Relaxed structures from a DFT study of a vacancy of Zn next to interstitial H in InGaZnO4 (P2/m); Ga and Zn ordered in rows

They can include metastable forms, forms that only their symmetry keeps from distorting, and reference structures, such as a clean host or a free molecule. Many lattices were held, and may come from another functional. Learned potentials proposed many of the starting structures, and made any amorphous part.

A supercell with the defect (12 Ga, 1 H, 12 In, 48 O and 11 Zn atoms, charge -1), relaxed in HSE06:
84
Lattice="1.6403 4.7527 -8.5799 1.5974 -6.6892 -8.6074 -9.9304 5.6838 -0.0275" pbc="T T T"
O -0.131 -0.065 -16.961
O -4.988 2.81 -16.861
O -1.762 0.881 -14.981
O -6.595 3.787 -14.891
Ga -4.992 2.81 -14.687
Zn -0.053 -0.034 -14.626
O -6.669 5.654 -12.758
O -3.369 0.01 -12.717
O -4.992 2.786 -12.72
O 1.638 -2.866 -12.623
O -0.017 -0.011 -12.627
O -1.714 2.805 -12.583
In -0.06 -1.94 -11.656
In -5.054 0.887 -11.627
In -1.671 0.905 -11.6
In 1.621 0.929 -11.617
In -6.669 3.758 -11.625
In -3.351 3.824 -11.643
O -0.101 -3.865 -10.676
O -1.727 -0.994 -10.628
O -5.025 4.717 -10.638
O -6.664 7.556 -10.641
O -5.022 -1.006 -10.541
O 1.602 -0.974 -10.499
O -6.683 1.847 -10.535
O -3.388 1.867 -10.545
O -0.029 1.887 -10.501
O -1.691 4.763 -10.538
H -3.407 1.864 -9.571
Zn -0.066 -3.84 -8.692
Zn -6.638 7.571 -8.652
Ga -5.035 -0.992 -8.587
Zn -1.726 -0.953 -8.637
Ga 1.592 -0.98 -8.554
Ga -6.672 1.834 -8.58
Zn -4.974 4.7 -8.645
Ga -1.708 4.73 -8.586
Ga -3.339 7.578 -8.601
Ga -0.064 1.878 -8.547
O -3.431 -1.99 -8.403
O -5.136 0.834 -8.353
O 1.577 0.907 -8.357
O -6.721 3.731 -8.396
O -0.08 3.771 -8.378
O -0.006 -1.913 -8.263
O -8.3 0.932 -8.284
O -4.933 6.665 -8.266
O -1.592 0.927 -8.21
O -3.283 3.873 -8.216
O -5.039 -1.04 -6.388
O -6.719 1.861 -6.41
O -0.04 1.893 -6.375
O -8.361 4.695 -6.432
O -1.673 4.735 -6.367
O 0.021 -3.795 -6.281
O -1.646 -0.968 -6.275
O -4.941 4.792 -6.265
O -6.564 7.619 -6.277
Zn -4.952 0.95 -6.191
Ga -1.676 0.957 -6.217
Ga -3.296 3.793 -6.218
Ga -0.029 -1.918 -6.105
Ga -8.297 0.921 -6.128
O -3.258 1.934 -6.115
Ga -4.951 6.657 -6.082
Zn -3.346 -1.947 -6.012
Zn -6.643 3.788 -6.046
Zn 0.006 3.814 -6.005
Zn -8.292 6.633 -6.049
O -0.025 -1.923 -4.152
O -1.635 0.903 -4.182
O -3.321 3.853 -4.179
O -4.997 0.937 -4.111
O -6.622 3.808 -4.057
O -8.265 6.634 -4.059
In -3.317 1.901 -3.197
In -6.633 1.879 -3.085
In -0.02 1.888 -3.055
In -8.293 4.722 -3.053
In -4.962 4.744 -3.055
In -1.675 -0.959 -3.043
O -0.021 -0.02 -2.023
O -4.962 2.826 -1.963
Zn 0.005 -0.003 -0.035

A supercell with the defect (12 Ga, 1 H, 12 In, 48 O and 11 Zn atoms, charge -1), relaxed in PBEsol:
84
Lattice="1.6403 4.7527 -8.5799 1.5974 -6.6892 -8.6074 -9.9304 5.6838 -0.0275" pbc="T T T"
O -0.12 -0.059 -16.947
O -4.992 2.81 -16.853
O -1.756 0.886 -14.994
O -6.607 3.782 -14.902
Ga -4.994 2.809 -14.696
Zn -0.055 -0.035 -14.635
O -6.666 5.655 -12.765
O -3.366 0.008 -12.726
O -4.989 2.788 -12.728
O 1.637 -2.867 -12.64
O -0.02 -0.012 -12.644
O -1.715 2.806 -12.596
In -0.059 -1.939 -11.653
In -5.051 0.888 -11.629
In -1.674 0.905 -11.596
In 1.621 0.929 -11.62
In -6.667 3.758 -11.628
In -3.352 3.819 -11.628
O -0.104 -3.867 -10.667
O -1.725 -0.995 -10.611
O -5.028 4.718 -10.619
O -6.665 7.558 -10.626
O -5.026 -1.006 -10.534
O 1.601 -0.975 -10.495
O -6.685 1.846 -10.529
O -3.389 1.865 -10.534
O -0.029 1.885 -10.494
O -1.691 4.769 -10.531
H -3.416 1.857 -9.54
Zn -0.064 -3.84 -8.689
Ga -5.03 -0.983 -8.576
Zn -1.723 -0.946 -8.627
Ga -6.662 1.835 -8.573
Zn -4.968 4.699 -8.633
Ga -1.709 4.73 -8.574
Zn -6.637 7.574 -8.644
Ga -3.335 7.583 -8.591
Ga 1.598 -0.979 -8.549
Ga -0.065 1.878 -8.538
O -3.419 -1.981 -8.396
O -5.098 0.857 -8.35
O -6.708 3.737 -8.386
O -0.07 3.777 -8.37
O -8.345 6.596 -8.373
O -0.011 -1.916 -8.259
O -8.303 0.929 -8.279
O -4.938 6.661 -8.259
O -1.621 0.94 -8.216
O -3.287 3.841 -8.223
O -5.032 -1.033 -6.402
O -6.71 1.862 -6.42
O -0.038 1.894 -6.388
O -8.355 4.697 -6.438
O -1.672 4.735 -6.384
O 0.011 -3.801 -6.292
O -1.658 -0.973 -6.29
O -4.949 4.783 -6.281
O -6.575 7.614 -6.289
Zn -4.955 0.948 -6.187
Ga -1.681 0.953 -6.215
Ga -3.301 3.788 -6.218
Ga -0.032 -1.92 -6.114
Ga -8.3 0.92 -6.137
O -3.27 1.925 -6.087
Zn -6.644 3.787 -6.052
Zn -8.294 6.632 -6.058
Ga -4.954 6.655 -6.091
Zn -3.348 -1.947 -6.015
Zn 0.005 3.813 -6.016
O -0.025 -1.921 -4.159
O -1.626 0.897 -4.19
O -3.32 3.862 -4.188
O -5.005 0.928 -4.124
O -6.621 3.806 -4.07
O -8.265 6.634 -4.076
In -3.318 1.9 -3.211
In -6.633 1.878 -3.077
In -0.018 1.889 -3.053
In -8.293 4.723 -3.055
In -1.676 -0.961 -3.037
In -4.963 4.744 -3.048
O -0.02 -0.019 -2.009
O -4.958 2.823 -1.957
Zn 0.006 -0.003 -0.029

A supercell with the defect (12 Ga, 1 H, 12 In, 48 O and 11 Zn atoms, charge -1), relaxed in RPBE:
84
Lattice="1.6403 4.7527 -8.5799 1.5974 -6.6892 -8.6074 -9.9304 5.6838 -0.0275" pbc="T T T"
O -0.124 -0.069 -16.948
O -4.983 2.818 -16.856
O -1.758 0.888 -14.991
O -6.607 3.779 -14.895
Ga -4.991 2.809 -14.694
Zn -0.056 -0.036 -14.637
O -6.667 5.658 -12.768
O -3.368 0.014 -12.723
O -4.982 2.783 -12.726
O 1.636 -2.869 -12.648
O -0.021 -0.011 -12.647
O -1.717 2.805 -12.597
In -0.059 -1.939 -11.65
In -5.045 0.892 -11.606
In -1.677 0.905 -11.589
In 1.62 0.929 -11.617
In -6.666 3.758 -11.636
In -3.351 3.817 -11.617
O -0.109 -3.872 -10.665
O -1.724 -0.996 -10.602
O -5.032 4.716 -10.612
O -6.666 7.56 -10.621
O -5.026 -1.007 -10.527
O 1.602 -0.979 -10.498
O -6.687 1.849 -10.525
O -3.38 1.869 -10.502
O -0.032 1.884 -10.492
O -1.692 4.774 -10.53
H -3.394 1.867 -9.516
Zn -0.066 -3.843 -8.687
Ga -5.02 -0.967 -8.571
Ga 1.597 -0.98 -8.552
Zn -1.731 -0.924 -8.617
Ga -6.644 1.836 -8.57
Zn -4.954 4.683 -8.626
Ga -1.721 4.715 -8.575
Zn -6.64 7.573 -8.637
Ga -3.335 7.582 -8.595
Ga -0.086 1.875 -8.537
O -3.416 -1.98 -8.396
O -5.046 0.888 -8.367
O 1.573 0.913 -8.354
O -6.706 3.739 -8.384
O -0.071 3.777 -8.372
O -0.018 -1.91 -8.268
O -8.292 0.932 -8.286
O -4.935 6.651 -8.269
O -1.684 0.983 -8.233
O -3.283 3.769 -8.241
O -5.031 -1.024 -6.398
O -6.704 1.858 -6.415
O -0.045 1.886 -6.389
O -8.356 4.697 -6.431
O -1.68 4.732 -6.388
O 0.01 -3.802 -6.3
O -1.658 -0.966 -6.297
O -4.944 4.782 -6.285
O -6.576 7.612 -6.296
Zn -4.952 0.951 -6.186
Ga -1.689 0.956 -6.215
Ga -3.303 3.782 -6.219
Ga -0.033 -1.919 -6.115
Ga -8.299 0.92 -6.139
Zn -6.642 3.787 -6.057
Zn -8.294 6.632 -6.056
Ga -4.953 6.655 -6.087
Zn -3.347 -1.946 -6.015
O -3.274 1.925 -6.05
Zn 0.003 3.812 -6.026
O -0.027 -1.923 -4.162
O -1.617 0.891 -4.193
O -3.32 3.875 -4.191
O -5.013 0.921 -4.126
O -6.619 3.807 -4.074
O -8.257 6.64 -4.074
In -3.318 1.899 -3.226
In -6.634 1.878 -3.073
In -8.292 4.724 -3.057
In -1.677 -0.962 -3.033
In -0.016 1.889 -3.049
In -4.963 4.746 -3.043
O -0.018 -0.021 -2.005
O -4.953 2.821 -1.96
Zn -9.924 5.679 -0.053

A supercell with the defect (12 Ga, 1 H, 12 In, 48 O and 11 Zn atoms, charge -1), relaxed in r2SCAN:
84
Lattice="1.6403 4.7527 -8.5799 1.5974 -6.6892 -8.6074 -9.9304 5.6838 -0.0275" pbc="T T T"
O -0.122 -0.063 -16.95
O -4.989 2.811 -16.855
O -1.758 0.884 -14.991
O -6.604 3.782 -14.9
Ga -4.994 2.808 -14.699
Zn -0.053 -0.035 -14.634
O -6.669 5.655 -12.766
O -3.368 0.011 -12.727
O -4.99 2.786 -12.73
O 1.638 -2.867 -12.637
O -0.019 -0.011 -12.639
O -1.715 2.806 -12.594
In -0.059 -1.939 -11.653
In -5.052 0.888 -11.626
In -1.674 0.905 -11.597
In 1.62 0.929 -11.616
In -6.668 3.758 -11.628
In -3.352 3.82 -11.633
O -0.104 -3.867 -10.667
O -1.727 -0.995 -10.615
O -5.028 4.717 -10.624
O -6.665 7.557 -10.629
O -5.023 -1.006 -10.532
O 1.601 -0.976 -10.492
O -6.684 1.847 -10.526
O -3.388 1.867 -10.534
O -0.029 1.886 -10.493
O -1.69 4.767 -10.53
H -3.409 1.863 -9.555
Zn -0.065 -3.841 -8.686
Ga -5.027 -0.985 -8.575
Zn -1.728 -0.949 -8.628
Ga -6.663 1.838 -8.57
Zn -4.972 4.698 -8.634
Ga -1.707 4.729 -8.574
Zn -6.639 7.572 -8.644
Ga -3.335 7.58 -8.591
Ga 1.595 -0.978 -8.546
Ga -0.065 1.88 -8.537
O -3.421 -1.985 -8.396
O -6.713 3.738 -8.386
O -0.072 3.777 -8.37
O -0.011 -1.915 -8.259
O -8.3 0.931 -8.28
O -5.105 0.854 -8.35
O 1.581 0.913 -8.348
O -4.937 6.661 -8.26
O -1.615 0.935 -8.213
O -3.288 3.848 -8.222
O -5.033 -1.034 -6.4
O -6.713 1.862 -6.417
O -0.039 1.893 -6.385
O -8.358 4.696 -6.436
O -1.673 4.734 -6.38
O 0.013 -3.801 -6.292
O -1.655 -0.971 -6.286
O -4.946 4.785 -6.278
O -6.573 7.614 -6.289
Zn -4.952 0.95 -6.189
Ga -1.68 0.953 -6.215
Ga -3.301 3.789 -6.218
Ga -0.033 -1.92 -6.114
Ga -8.301 0.92 -6.138
O -3.267 1.927 -6.097
Zn -6.642 3.788 -6.053
Zn -8.292 6.633 -6.057
Ga -4.955 6.656 -6.092
Zn -3.346 -1.947 -6.017
Zn 0.006 3.814 -6.016
O -0.025 -1.923 -4.159
O -1.627 0.899 -4.191
O -3.32 3.861 -4.189
O -5.003 0.931 -4.122
O -6.621 3.807 -4.068
O -8.264 6.635 -4.071
In -3.317 1.9 -3.207
In -6.633 1.878 -3.08
In -0.017 1.889 -3.052
In -8.292 4.723 -3.054
In -4.963 4.745 -3.051
In -1.676 -0.961 -3.039
O -0.02 -0.02 -2.011
O -4.958 2.823 -1.957
Zn 0.006 -0.003 -0.029
